Relaxed point defects in CsScSe2 (P63/mmc)

Each is one defect in a periodic cell, named by the atoms that it adds and removes. Nearby atoms may have rearranged, and its site needn't be the most stable one. Unless it was free, the lattice is the bulk crystal's, which may come from another functional.

Se in place of one Sc atom (Cs14Sc13Se29, charge -1), loosely relaxed in r2SCAN:
56
Lattice="8.0855 7.0023 0 -2.0214 10.5034 0 0 0 16.5192" pbc="T T T"
Sc 4.062 7.009 0.01
Sc -0.07 6.965 0.109
Sc 4.081 13.93 0.12
Se -0.049 11.697 1.346
Se 6.131 8.207 1.375
Se 0.04 4.605 1.455
Se 4.008 4.666 1.471
Se 2.033 8.16 1.481
Se 4.001 11.562 1.462
Se 6.053 14.658 1.732
Cs 6.104 5.818 4.026
Cs -0.055 9.336 4.025
Cs 0.044 2.279 4.085
Cs 1.986 5.83 4.108
Cs 4.062 9.257 4.1
Cs 2.012 12.8 4.075
Cs 6.057 12.556 4.233
Se 0.027 4.65 6.831
Se 4.052 4.665 6.774
Se 2.012 8.179 6.787
Se 6.083 8.172 6.786
Se 4.006 11.645 6.824
Se 0.006 11.661 6.805
Se 6.065 15.162 6.776
Sc -0.002 7.015 8.246
Sc 4.052 7.009 8.24
Sc 4.031 14.012 8.249
Sc 0 -0.001 8.258
Sc 2.033 3.496 8.267
Sc 2.011 10.499 8.276
Sc 6.064 10.495 8.271
Se -0.002 2.345 9.738
Se 6.057 5.846 9.712
Se 2.056 5.864 9.691
Se -0.019 9.337 9.732
Se 4.052 9.328 9.73
Se 2.013 12.843 9.742
Se 6.036 12.859 9.686
Cs 0.004 4.96 12.282
Cs 4.051 4.707 12.441
Cs 2 8.251 12.415
Cs 4.078 11.677 12.408
Cs 6.023 15.222 12.428
Cs 6.117 8.172 12.491
Cs -0.039 11.687 12.491
Se 0.011 2.85 14.79
Se 4.029 9.349 15.036
Se 2.059 12.842 15.044
Se 2.059 5.943 15.055
Se -0.071 9.3 15.135
Se 6.025 12.902 15.058
Se 6.112 5.81 15.169
Sc 1.986 3.575 16.398
Sc 6.13 10.543 16.408
Sc 1.996 10.503 16.506
Se 6.063 17.497 16.511

Se in place of one Sc atom (Cs14Sc13Se29, charge -3), loosely relaxed in r2SCAN:
56
Lattice="8.0855 7.0023 0 -2.0214 10.5034 0 0 0 16.5192" pbc="T T T"
Sc 1.984 3.527 0.035
Sc -0.108 7.139 0.004
Sc 6.117 10.488 0.033
Sc 4.123 14.144 0.04
Sc 4.002 7.111 0.097
Sc 2.055 10.659 0.102
Se 0.018 4.724 1.505
Se 4.048 4.757 1.515
Se 1.946 8.227 1.528
Se 4.083 11.741 1.482
Se 0.162 11.79 1.546
Se 5.912 8.288 1.552
Se 6.037 14.973 1.69
Cs 0.013 2.29 3.961
Cs 6.091 5.903 4.012
Cs -0.072 9.396 4.015
Cs 2.016 5.859 4.067
Cs 3.924 9.411 4.087
Cs 2.133 12.936 4.084
Cs 6.084 12.694 4.154
Se 0.023 4.623 6.803
Se 4.047 4.664 6.811
Se 2.006 8.154 6.801
Se 6.074 8.155 6.784
Se 0.006 11.645 6.794
Se 4.036 11.647 6.838
Se 6.052 15.155 6.801
Sc -0.014 6.981 8.247
Sc 4.049 6.994 8.25
Sc 2.018 3.454 8.258
Sc 2.018 10.475 8.273
Sc 6.082 10.46 8.262
Sc 4.029 13.989 8.268
Sc 6.065 17.491 8.269
Se 0.008 2.31 9.749
Se 2.006 5.807 9.672
Se 6.036 5.828 9.735
Se 0.003 9.304 9.74
Se 4.073 9.319 9.717
Se 2.008 12.789 9.731
Se 6.047 12.787 9.683
Cs 6.015 15.057 12.343
Cs 3.838 4.527 12.398
Cs 2.275 8.04 12.369
Cs -0.034 4.812 12.466
Cs 4 11.639 12.503
Cs 6.209 8.138 12.64
Cs -0.094 11.6 12.627
Se 5.586 5.758 14.938
Se 0.543 9.235 14.912
Se 0.03 2.675 15.024
Se 1.959 5.892 15.137
Se 4.099 9.392 15.091
Se 2.032 12.876 15.095
Se 6.006 12.863 15.073
Se 6.142 16.647 15.131

Se in place of one Sc atom (Cs14Sc13Se29, charge -2, atomic moments summing to 0.6 μB), loosely relaxed in r2SCAN:
56
Lattice="8.0855 7.0023 0 -2.0214 10.5034 0 0 0 16.5192" pbc="T T T"
Sc 6.079 10.463 0.042
Sc 2.021 3.489 0.053
Sc -0.034 6.974 0.079
Sc 4.021 7.096 0.102
Sc 2.026 10.609 0.099
Sc 4.089 14.033 0.088
Se 0.022 4.661 1.525
Se 4.047 4.723 1.511
Se 1.971 8.183 1.526
Se 5.922 8.272 1.531
Se 4.069 11.693 1.492
Se 0.151 11.761 1.534
Se 6.063 15.004 1.545
Cs 0.008 2.268 4.012
Cs 6.117 5.881 4.01
Cs -0.067 9.367 4.023
Cs 2.03 5.834 4.109
Cs 3.955 9.38 4.128
Cs 6.079 12.75 4.141
Cs 2.103 12.902 4.122
Se 0.014 4.633 6.804
Se 4.054 4.671 6.807
Se 2.006 8.156 6.805
Se 6.071 8.155 6.792
Se 0.003 11.647 6.792
Se 4.045 11.655 6.835
Se 6.055 15.161 6.801
Sc 2.023 3.466 8.255
Sc -0.014 6.988 8.252
Sc 4.05 6.996 8.253
Sc 2.016 10.482 8.268
Sc 6.076 10.476 8.264
Sc 4.034 13.996 8.268
Sc 6.065 17.494 8.267
Se 0.008 2.323 9.743
Se 2.011 5.816 9.682
Se 6.047 5.829 9.738
Se 0 9.311 9.739
Se 4.06 9.327 9.72
Se 2.013 12.8 9.728
Se 6.046 12.816 9.706
Cs 3.895 4.565 12.373
Cs -0.025 4.801 12.418
Cs 2.185 8.077 12.373
Cs 6.036 15.13 12.407
Cs 6.131 8.178 12.532
Cs -0.036 11.632 12.527
Cs 4.03 11.661 12.473
Se 0.016 2.651 14.998
Se 5.687 5.744 14.962
Se 0.363 9.202 14.968
Se 1.998 5.846 15.122
Se 4.058 9.374 15.087
Se 2.036 12.848 15.091
Se 6.027 12.888 15.082
Se 6.088 17.097 15.137

Cs in place of one Se atom (Cs15Sc14Se27, charge +1, atomic moments summing to 1.3 μB), relaxed in r2SCAN:
56
Lattice="8.0855 7.0023 0 -2.0214 10.5034 0 0 0 16.5192" pbc="T T T"
Sc 2.039 3.504 0.008
Sc 0.015 6.988 0.031
Sc 4.043 7.005 0.029
Sc -2.014 10.474 0.006
Sc 2.013 10.487 0.023
Sc 6.049 10.5 0.008
Sc 4.042 13.995 0.05
Se 0.017 4.641 1.446
Se 6.081 8.179 1.443
Se -0.016 11.661 1.443
Se 4.044 4.685 1.486
Se 2.027 8.163 1.484
Se 4.026 11.643 1.485
Se 6.095 15.155 1.483
Cs 0.005 2.327 4.122
Cs 1.969 5.855 4.148
Cs 6.168 5.89 4.053
Cs 4.056 9.257 4.147
Cs 0.06 9.373 4.149
Cs 6.071 12.718 4.056
Cs 1.928 12.881 4.053
Se 4.267 4.838 6.636
Se 3.786 11.753 6.648
Se 6.125 14.902 6.629
Se 2.026 8.154 6.848
Se 0.028 4.531 6.92
Se 6.181 8.241 6.928
Se -0.123 11.724 6.929
Sc 2.46 3.715 7.996
Sc 5.642 10.715 7.981
Sc 6.065 17.014 8
Sc 0.036 6.896 8.278
Sc 4.096 7.069 8.29
Sc 1.92 10.499 8.282
Sc 4.062 14.022 8.29
Se 2.033 5.732 9.744
Se -0.083 9.324 9.748
Se 4.083 9.392 9.744
Se 6.084 12.709 9.738
Cs 0.003 2.36 9.805
Se 6.131 5.899 9.76
Se 1.939 12.856 9.755
Cs 2.027 8.154 12.344
Cs 4.075 4.655 12.401
Cs 4.028 11.692 12.408
Cs 6.039 15.125 12.407
Cs 0.004 4.822 12.639
Cs 5.931 8.09 12.626
Cs 0.124 11.572 12.623
Se 0.001 2.326 15.026
Se 2.052 5.846 15.073
Se 6.064 5.803 15.096
Se 0.002 9.287 15.068
Se 4.011 9.341 15.073
Se 2.039 12.84 15.094
Se 6.042 12.839 15.102

Cs in place of one Se atom (Cs15Sc14Se27, charge +3), relaxed in r2SCAN:
56
Lattice="8.0855 7.0023 0 -2.0214 10.5034 0 0 0 16.5192" pbc="T T T"
Sc 2.037 3.505 0.009
Sc 0.014 6.988 0.032
Sc 4.043 7.007 0.033
Sc -2.016 10.479 0.008
Sc 2.011 10.49 0.03
Sc 6.051 10.5 0.01
Sc 4.046 13.996 0.054
Se 0.016 4.639 1.44
Se 6.08 8.179 1.442
Se -0.019 11.662 1.441
Se 4.041 4.683 1.48
Se 2.026 8.161 1.48
Se 4.03 11.642 1.48
Se 6.094 15.158 1.478
Cs 0.004 2.326 4.041
Cs 6.143 5.878 3.982
Cs 6.076 12.739 3.982
Cs 1.944 12.866 3.983
Cs 1.976 5.844 4.063
Cs 4.056 9.273 4.065
Cs 0.045 9.362 4.062
Se 4.273 4.815 6.684
Se 3.799 11.771 6.681
Se 6.096 14.891 6.684
Se 0.017 4.522 6.939
Se 2.026 8.157 6.854
Se 6.188 8.236 6.943
Se -0.12 11.721 6.93
Sc 2.413 3.732 7.966
Sc 5.663 10.707 7.97
Sc 6.084 17.039 7.969
Sc 0.079 6.886 8.272
Sc 4.105 7.106 8.278
Sc 1.89 10.486 8.278
Sc 4.045 13.99 8.319
Se 2.066 5.741 9.716
Se 6.165 5.872 9.703
Se -0.093 9.329 9.716
Se 4.087 9.404 9.711
Se 6.056 12.714 9.697
Se 1.932 12.888 9.705
Cs 0.002 2.323 9.909
Cs 2.021 8.159 12.433
Cs 4.076 4.651 12.484
Cs 4.034 11.691 12.485
Cs 6.042 15.139 12.486
Cs 0.001 4.819 12.694
Cs 5.924 8.081 12.696
Cs 0.138 11.582 12.696
Se -0.001 2.326 15.027
Se 2.053 5.849 15.081
Se 6.063 5.802 15.107
Se 0.001 9.289 15.08
Se 4.007 9.345 15.083
Se 2.044 12.843 15.106
Se 6.042 12.841 15.107

Cs in place of one Se atom (Cs15Sc14Se27, charge +2, atomic moments summing to 0.6 μB), relaxed in r2SCAN:
56
Lattice="8.0855 7.0023 0 -2.0214 10.5034 0 0 0 16.5192" pbc="T T T"
Sc 2.039 3.505 0.01
Sc 0.014 6.988 0.033
Sc 4.044 7.006 0.03
Sc -2.016 10.476 0.007
Sc 2.012 10.488 0.027
Sc 6.049 10.5 0.01
Sc 4.044 13.995 0.051
Se 0.017 4.64 1.444
Se 6.081 8.179 1.442
Se -0.018 11.66 1.443
Se 4.043 4.684 1.484
Se 2.027 8.161 1.482
Se 4.028 11.642 1.483
Se 6.094 15.156 1.482
Cs 6.155 5.884 4.02
Cs 6.074 12.735 4.019
Cs 1.935 12.874 4.016
Cs 0.002 2.327 4.088
Cs 1.974 5.849 4.113
Cs 4.058 9.265 4.108
Cs 0.055 9.363 4.107
Se 4.266 4.831 6.664
Se 3.798 11.766 6.659
Se 6.109 14.906 6.665
Se 2.033 8.162 6.842
Se 0.013 4.534 6.919
Se 6.184 8.243 6.941
Se -0.121 11.716 6.918
Sc 2.435 3.714 7.979
Sc 5.649 10.712 7.989
Sc 6.08 17.033 7.98
Sc 0.059 6.894 8.277
Sc 4.099 7.093 8.281
Sc 1.904 10.49 8.282
Sc 4.026 13.994 8.306
Se 2.057 5.735 9.725
Se 6.158 5.88 9.731
Se -0.097 9.33 9.735
Se 4.082 9.388 9.735
Se 6.08 12.703 9.716
Se 1.935 12.861 9.736
Cs 0.009 2.366 9.854
Cs 4.075 4.652 12.441
Cs 2.021 8.157 12.381
Cs 4.033 11.691 12.437
Cs 6.041 15.126 12.443
Cs 0.005 4.824 12.668
Cs 5.934 8.084 12.659
Cs 0.127 11.575 12.658
Se 0 2.326 15.029
Se 2.053 5.848 15.079
Se 6.064 5.801 15.101
Se 0.002 9.288 15.075
Se 4.01 9.343 15.076
Se 2.041 12.841 15.099
Se 6.042 12.839 15.105

Sc in place of one Se atom (Cs14Sc15Se27, charge +1, atomic moments summing to 1.7 μB), relaxed in r2SCAN:
56
Lattice="8.0855 7.0023 0 -2.0214 10.5034 0 0 0 16.5192" pbc="T T T"
Sc 2.028 3.503 0.004
Sc 0.01 7.002 0.018
Sc 4.045 7.006 0.015
Sc -2.017 10.499 0.002
Sc 2.021 10.5 0.014
Sc 6.065 10.503 0.004
Sc 4.046 14.006 0.024
Se 0.016 4.653 1.463
Se 4.052 4.691 1.485
Se 2.028 8.171 1.485
Se 6.078 8.184 1.461
Se -0.012 11.668 1.459
Se 4.029 11.661 1.483
Se 6.09 15.16 1.482
Cs 6.176 5.888 4.044
Cs 6.06 12.73 4.044
Cs 1.925 12.904 4.041
Cs 0.009 2.33 4.117
Cs 1.971 5.851 4.12
Cs 4.066 9.278 4.123
Cs 0.045 9.386 4.129
Se 4.255 4.855 6.657
Se 3.766 11.756 6.664
Se 6.121 14.915 6.66
Se 2.022 8.174 6.814
Se 0.019 4.518 6.994
Se 6.201 8.258 7.007
Se -0.149 11.738 6.999
Sc 5.63 10.736 8.143
Sc 2.449 3.759 8.155
Sc 6.083 17.013 8.177
Sc 0.06 6.931 8.279
Sc 4.082 7.096 8.283
Sc 1.909 10.492 8.31
Sc 4.046 13.999 8.253
Sc 0.005 2.345 8.872
Se 6.061 5.795 9.743
Se 6.041 12.849 9.724
Se 2.057 12.861 9.747
Se 2.086 5.868 9.757
Se -0.011 9.241 9.786
Se 3.975 9.378 9.761
Cs 0.005 4.691 12.436
Cs 6.054 8.161 12.433
Cs 0.015 11.654 12.434
Cs 4.046 4.661 12.458
Cs 2.026 8.166 12.47
Cs 4.05 11.683 12.455
Cs 6.048 15.161 12.459
Se 0.002 2.335 15.055
Se 2.024 5.838 15.075
Se 6.063 5.835 15.078
Se 0 9.332 15.07
Se 4.041 9.338 15.073
Se 2.025 12.837 15.079
Se 6.064 12.84 15.084

Sc in place of one Se atom (Cs14Sc15Se27, charge +3, atomic moments summing to 1.2 μB), loosely relaxed in r2SCAN:
56
Lattice="8.0855 7.0023 0 -2.0214 10.5034 0 0 0 16.5192" pbc="T T T"
Sc 2.04 3.483 0.016
Sc 0.026 7 0.047
Sc 6.083 10.498 0.021
Sc 4.075 13.994 0.006
Se 4.113 4.681 1.428
Se 2.06 8.211 1.441
Se 6.077 8.169 1.446
Se 0.045 4.658 1.499
Se 0.002 11.651 1.455
Se 4.044 11.668 1.472
Se 6.106 15.158 1.481
Cs 2.217 5.973 3.922
Cs 1.901 12.946 3.941
Cs 0.001 2.322 4.013
Cs 6.228 5.895 3.964
Cs 4.111 9.346 4.034
Cs 6.075 12.786 4.043
Cs 0.087 9.374 4.067
Se 0.461 4.773 6.551
Se 4.419 4.897 6.706
Se 3.6 11.776 6.671
Se 6.136 15.06 6.791
Se 2.11 8.235 6.871
Se -0.305 11.822 7.11
Se 6.174 8.412 7.221
Sc 2.657 3.645 8.045
Sc 0.158 6.943 8.145
Sc 4.134 13.973 8.247
Sc 4.991 10.467 8.292
Sc 6.028 17.163 8.349
Sc 4.021 6.98 8.408
Sc 1.676 10.478 8.387
Sc -0.188 3.26 8.496
Se 6.264 12.385 9.502
Se 1.971 5.609 9.7
Se 6.055 5.735 9.807
Se -0.106 9.159 9.822
Se 2.179 12.819 9.752
Se 3.637 9.187 9.976
Cs 4.028 4.656 12.548
Cs 6.095 8.165 12.487
Cs -0.004 11.647 12.46
Cs 6.028 15.059 12.54
Cs 0.025 4.601 12.599
Cs 1.889 8.04 12.631
Cs 4.074 11.665 12.558
Se 4.06 9.332 15.047
Se 0.015 2.319 15.076
Se 2.024 5.801 15.116
Se 6.087 5.832 15.054
Se -0.015 9.33 15.071
Se 2.033 12.829 15.062
Se 6.105 12.816 15.102
Sc 4.069 7.01 16.5
Sc -2.005 10.486 16.514
Sc 2.034 10.508 16.508

Sc in place of one Se atom (Cs14Sc15Se27, charge +5), relaxed in r2SCAN:
56
Lattice="8.0855 7.0023 0 -2.0214 10.5034 0 0 0 16.5192" pbc="T T T"
Sc 2.023 3.499 0.005
Sc 8.074 7.003 0.028
Sc 6.066 10.511 0.026
Sc 4.029 14.017 0.007
Sc 4.029 7.014 0.061
Se 0.021 4.66 1.449
Se 1.959 8.156 1.438
Se -0.019 11.653 1.446
Se 3.992 11.7 1.409
Se 4.033 4.696 1.472
Se 6.059 8.196 1.506
Se 6.064 15.15 1.459
Cs 3.799 9.438 3.856
Cs 6.01 12.667 3.861
Cs 1.888 12.929 3.886
Cs 0.041 2.355 3.98
Cs 6.123 5.835 3.985
Cs 1.952 5.891 4.021
Cs -0.053 9.362 3.994
Se 5.707 8.511 6.425
Se 3.53 11.906 6.7
Se 6.248 14.579 6.687
Se 4.144 4.828 6.763
Se 1.893 8.226 6.936
Se 0.027 4.175 7.409
Se -0.368 11.651 7.387
Sc 5.547 11.21 7.976
Sc 4.007 7.178 8.11
Sc 4.034 14.172 8.247
Sc 2.489 3.67 8.344
Sc 7.181 8.673 8.347
Sc -1.328 9.454 8.271
Sc 0.241 6.667 8.497
Sc 2.056 10.494 8.48
Se 6.475 6.301 9.421
Se 4.515 9.45 9.624
Se 2.343 5.829 9.833
Se 2.148 12.894 9.834
Se 5.971 13.036 9.801
Se 0.381 9.026 10.047
Cs 0.012 4.695 12.563
Cs 4.151 4.663 12.626
Cs 4.056 11.636 12.593
Cs -0.007 11.669 12.573
Cs 6.033 15.211 12.607
Cs 2.203 8.105 12.703
Cs 6.088 8.169 12.675
Se -0.007 2.343 15.085
Se 2.023 5.808 15.097
Se 6.048 5.868 15.129
Se -0.016 9.336 15.059
Se 4.062 9.346 15.14
Se 2.002 12.834 15.072
Se 6.053 12.838 15.073
Sc -0.019 6.993 16.512
Sc 1.985 10.501 16.51

Sc in place of one Se atom (Cs14Sc15Se27, charge -1), loosely relaxed in r2SCAN:
56
Lattice="8.0855 7.0023 0 -2.0214 10.5034 0 0 0 16.5192" pbc="T T T"
Sc 2.028 3.505 0.001
Sc 0.01 6.999 0.015
Sc 4.042 7.012 0.013
Sc 2.02 10.491 0.014
Sc 4.047 14.008 0.025
Se 0.015 4.659 1.466
Se 4.05 4.701 1.49
Se 2.028 8.173 1.496
Se 6.078 8.192 1.463
Se -0.011 11.675 1.465
Se 4.027 11.66 1.483
Se 6.09 15.167 1.485
Cs 0.004 2.341 4.132
Cs 6.186 5.916 4.087
Cs 6.058 12.714 4.07
Cs 1.938 12.903 4.076
Cs 1.95 5.848 4.163
Cs 4.077 9.261 4.163
Cs 0.048 9.403 4.16
Se 4.211 4.866 6.631
Se 6.122 14.928 6.639
Se 3.806 11.72 6.681
Se 2.011 8.176 6.81
Se 0.025 4.51 6.974
Se 6.226 8.247 7.003
Se -0.124 11.718 6.971
Sc 2.435 3.805 8.194
Sc 5.662 10.727 8.177
Sc 6.033 17.004 8.207
Sc 0.031 6.925 8.275
Sc 4.08 7.096 8.29
Sc 1.919 10.492 8.299
Sc 4.029 14.032 8.253
Sc 0.105 2.286 8.748
Se 6.036 12.865 9.735
Se 6.012 5.78 9.778
Se 2.095 5.909 9.787
Se -0.022 9.231 9.788
Se 3.978 9.387 9.78
Se 2.03 12.843 9.753
Cs 0.004 4.695 12.401
Cs 4.03 4.652 12.434
Cs 2.034 8.17 12.438
Cs 6.071 8.17 12.39
Cs 0.02 11.647 12.432
Cs 4.056 11.683 12.419
Cs 6.034 15.161 12.434
Se 0.003 2.333 15.045
Se 2.025 5.835 15.071
Se 6.058 5.834 15.073
Se -0.003 9.324 15.066
Se 4.043 9.337 15.065
Se 2.027 12.831 15.081
Se 6.063 12.834 15.076
Sc -2.019 10.499 16.517
Sc 6.066 10.504 16.516

Sc in place of one Se atom (Cs14Sc15Se27, charge +2, atomic moments summing to 0.4 μB), loosely relaxed in r2SCAN:
56
Lattice="8.0855 7.0023 0 -2.0214 10.5034 0 0 0 16.5192" pbc="T T T"
Sc 2.032 3.48 0.015
Sc 0.019 7.002 0.047
Sc 6.076 10.497 0.021
Sc 4.07 13.993 0.002
Se 4.106 4.671 1.437
Se 6.074 8.17 1.448
Se 0.036 4.659 1.5
Se 2.053 8.204 1.453
Se -0.001 11.651 1.459
Se 4.034 11.665 1.472
Se 6.097 15.162 1.484
Cs 6.228 5.914 4.017
Cs 2.211 5.969 3.975
Cs 1.897 12.93 3.995
Cs -0.002 2.324 4.065
Cs 4.114 9.344 4.088
Cs 0.081 9.377 4.115
Cs 6.05 12.815 4.077
Se 0.354 4.816 6.532
Se 4.399 4.862 6.692
Se 3.658 11.78 6.685
Se 6.13 15.103 6.778
Se 2.101 8.223 6.853
Se -0.258 11.804 7.079
Se 6.176 8.365 7.163
Sc 2.667 3.597 8.085
Sc 0.121 6.957 8.16
Sc 5.095 10.454 8.317
Sc 4.176 13.974 8.25
Sc 4.042 6.963 8.359
Sc 1.745 10.462 8.373
Sc 6.022 17.224 8.358
Sc -0.16 3.29 8.505
Se 6.236 12.489 9.547
Se 1.945 5.607 9.69
Se 6.051 5.744 9.814
Se -0.086 9.199 9.827
Se 2.198 12.799 9.778
Se 3.667 9.155 9.96
Cs 6.092 8.148 12.444
Cs -0.013 11.641 12.418
Cs 4.021 4.657 12.503
Cs 4.08 11.644 12.527
Cs 6.026 15.05 12.487
Cs 0.013 4.597 12.558
Cs 1.881 8.031 12.578
Se 4.054 9.322 15.047
Se 0.006 2.315 15.072
Se 2.017 5.801 15.112
Se 6.081 5.829 15.052
Se -0.019 9.328 15.061
Se 2.029 12.825 15.058
Se 6.101 12.816 15.095
Sc 4.063 7.005 16.506
Sc -2.009 10.483 16.516
Sc 2.027 10.5 16.509

Sc in place of one Se atom (Cs14Sc15Se27, charge +4, atomic moments summing to 0.8 μB), relaxed in r2SCAN:
56
Lattice="8.0855 7.0023 0 -2.0214 10.5034 0 0 0 16.5192" pbc="T T T"
Sc 2.035 3.48 0.017
Sc 0.026 6.995 0.047
Sc 6.077 10.496 0.022
Sc 4.069 13.992 0
Se 4.109 4.675 1.411
Se 2.057 8.214 1.433
Se 6.076 8.176 1.441
Se -0.003 11.647 1.447
Se 0.039 4.653 1.495
Se 4.034 11.662 1.454
Se 6.104 15.162 1.461
Cs 6.22 5.901 3.909
Cs 2.244 5.976 3.873
Cs 1.906 12.936 3.901
Cs 0.008 2.301 3.994
Cs 0.087 9.358 4.026
Cs 4.113 9.35 4.012
Cs 6.031 12.795 3.978
Se 0.386 4.858 6.432
Se 4.46 4.938 6.697
Se 3.567 11.774 6.686
Se 6.138 15.012 6.753
Se 2.119 8.235 6.895
Se 6.234 8.439 7.337
Se -0.377 11.871 7.272
Sc 2.789 3.616 8.03
Sc 0.157 6.96 8.129
Sc 4.988 10.485 8.304
Sc 4.17 13.947 8.253
Sc 6 17.052 8.293
Sc -0.116 3.44 8.367
Sc 4.038 6.997 8.417
Sc 1.683 10.467 8.429
Se 6.277 12.382 9.515
Se 1.907 5.479 9.652
Se 6.068 5.724 9.814
Se -0.142 9.147 9.811
Se 2.212 12.818 9.786
Se 3.629 9.184 9.986
Cs 0.018 11.637 12.549
Cs 4.021 4.66 12.571
Cs 6.073 8.16 12.557
Cs 4.085 11.661 12.591
Cs 6.023 15.056 12.576
Cs 0.006 4.624 12.671
Cs 1.892 8.035 12.652
Se 0.011 2.317 15.074
Se 2.024 5.8 15.123
Se 6.078 5.833 15.059
Se -0.018 9.327 15.074
Se 4.053 9.328 15.05
Se 2.029 12.83 15.062
Se 6.1 12.816 15.112
Sc 4.067 7.013 16.504
Sc -2.011 10.487 16.513
Sc 2.028 10.506 16.505

Sc in place of one Cs atom (Cs13Sc15Se28, charge +2), relaxed in r2SCAN:
56
Lattice="8.0855 7.0023 0 -2.0214 10.5034 0 0 0 16.5192" pbc="T T T"
Se 4.06 4.672 1.4
Se 2.022 8.168 1.412
Se 4.032 11.678 1.402
Se 6.063 15.156 1.402
Se 0 4.617 1.479
Se 6.108 8.191 1.476
Se -0.041 11.696 1.479
Cs 2.045 5.832 3.953
Cs 6.083 5.821 3.959
Cs -0.009 9.321 3.955
Cs 4.039 9.353 3.952
Cs 6.046 12.837 3.958
Cs 2.034 12.86 3.958
Sc 0.008 2.339 5.597
Se 0.008 4.595 6.656
Se 6.143 8.212 6.655
Se -0.059 11.715 6.661
Se 4.035 4.667 6.774
Se 2.028 8.167 6.759
Se 4.061 11.653 6.768
Se 6.079 15.19 6.771
Sc 3.93 6.912 8.247
Sc -0.017 7.151 8.247
Sc 2.167 10.448 8.245
Sc 4.049 14.003 8.197
Sc 2.112 3.52 8.333
Sc 6.011 10.572 8.334
Sc 6.038 17.421 8.331
Se 0.003 2.337 9.652
Se 1.966 5.837 9.668
Se 6.027 5.852 9.653
Se 4.078 9.289 9.671
Se 0.03 9.39 9.667
Se 2.03 12.799 9.653
Se 6.101 12.862 9.657
Cs -0.001 4.659 12.459
Cs 4.037 4.664 12.456
Cs 2.02 8.172 12.479
Cs 6.07 8.173 12.458
Cs -0.009 11.675 12.457
Cs 4.048 11.667 12.456
Cs 6.063 15.179 12.455
Se -0.004 2.334 15.038
Se 2.018 5.831 15.047
Se 6.064 5.849 15.031
Se -0.01 9.337 15.048
Se 4.042 9.339 15.048
Se 2.002 12.833 15.034
Se 6.071 12.825 15.031
Sc 0 0.017 16.516
Sc 2.003 3.496 16.515
Sc 0 6.975 16.501
Sc 4.063 7.015 16.501
Sc 1.993 10.515 16.499
Sc 6.073 10.492 16.515
Sc 4.044 14.002 16.463

Sc in place of one Cs atom (Cs13Sc15Se28, charge +1, atomic moments summing to 0.6 μB), loosely relaxed in r2SCAN:
56
Lattice="8.0855 7.0023 0 -2.0214 10.5034 0 0 0 16.5192" pbc="T T T"
Se 0 4.643 1.388
Se 4.059 4.676 1.388
Se 2.021 8.165 1.401
Se 6.093 8.182 1.408
Se -0.019 11.686 1.411
Se 4.035 11.679 1.39
Se 6.068 15.152 1.391
Cs 1.985 5.762 3.976
Cs 6.098 5.865 3.964
Cs 4.083 9.337 3.959
Cs -0.02 9.379 3.965
Cs 6.104 12.766 3.979
Cs 1.987 12.851 3.963
Sc 0.001 2.306 5.817
Se 0.008 4.663 6.749
Se 6.021 8.152 6.72
Se 0.052 11.661 6.726
Se 4.034 4.662 6.787
Se 2.016 8.167 6.764
Se 4.069 11.651 6.781
Se 6.08 15.207 6.78
Sc 3.967 6.938 8.244
Sc 2.124 10.466 8.241
Sc 4.056 14.014 8.204
Sc -0.012 7.133 8.254
Sc 6.038 17.469 8.342
Sc 2.11 3.525 8.353
Sc 5.997 10.571 8.356
Se 0 2.336 9.71
Se 1.99 5.845 9.693
Se 6.03 5.836 9.68
Se 4.052 9.306 9.699
Se 0.026 9.368 9.69
Se 2.046 12.815 9.688
Se 6.08 12.869 9.692
Cs -0.008 4.665 12.43
Cs 4.041 4.663 12.43
Cs 2.02 8.175 12.449
Cs 6.07 8.167 12.429
Cs 0.001 11.68 12.427
Cs 4.047 11.67 12.432
Cs 6.061 15.18 12.434
Se -0.003 2.334 15.006
Se 2.032 5.834 15.012
Se 6.068 5.841 15.01
Se -0.009 9.333 15.017
Se 4.035 9.343 15.016
Se 2.012 12.841 15.007
Se 6.061 12.833 15.002
Sc 0.004 0.016 16.491
Sc 2.006 3.497 16.484
Sc 0.004 6.972 16.47
Sc 4.066 7.02 16.477
Sc 1.993 10.517 16.475
Sc 6.073 10.493 16.484
Sc 4.045 14.004 16.452
